Relaxed structures: P63/mmc Ti3AlC2(0001) on R3m MoS2(0001)

1 cell of Ti3AlC2(0001) on 1 of MoS2(0001), with [2-1-10] along [1-210]; the film is strained by +3.6% and +3.6% in the plane and −1.9% along its normal. The learned potential PET-MAD placed the film on the substrate, for up to three pairs of terminations. DFT then relaxed up to 6 Å on each side of the interface, with the rest of the substrate held and the rest of the film rigid, and the same atoms of each slab alone.

The interface (2 Al, 4 C, 4 Mo, 8 S and 6 Ti atoms), relaxed in r2SCAN+rVV10:
24
Lattice="3.1776 0 0 -1.5888 2.7519 0 0 0 53.76" pbc="T T F"
S 1.587 0.927 7.204
Mo -0.003 0.009 8.758
S 1.587 0.928 10.312
S 0 0 13.347
Mo 0 1.835 14.902
S 0 0 16.457
S 0 1.835 19.55
Mo 1.589 0.917 21.104
S 0 1.835 22.659
S 1.568 0.906 25.704
Mo 1.57 2.739 27.242
S 1.565 0.907 28.898
Ti 1.579 2.733 30.589
C -0.02 1.821 31.673
Ti 1.571 0.902 32.892
C 1.569 2.738 34.195
Ti -0.019 1.82 35.221
Al 1.569 0.902 37.476
Ti -0.019 1.819 39.733
C 1.57 2.737 40.769
Ti 1.568 0.902 42.034
C -0.02 1.82 43.301
Ti 1.569 2.737 44.344
Al 1.576 0.902 46.547

The strained slab of P63/mmc Ti3AlC2(0001) alone (2 Al, 4 C and 6 Ti atoms), relaxed in r2SCAN+rVV10:
12
Lattice="3.1776 0 0 -1.5888 2.7519 0 0 0 30.24" pbc="T T F"
Ti 1.565 2.735 7.137
C -0.026 1.819 8.087
Ti 1.562 0.902 9.417
C 1.562 2.736 10.677
Ti -0.027 1.819 11.713
Al 1.562 0.901 13.969
Ti -0.027 1.818 16.226
C 1.562 2.736 17.261
Ti 1.56 0.901 18.527
C -0.027 1.819 19.794
Ti 1.561 2.736 20.837
Al 1.568 0.901 23.04
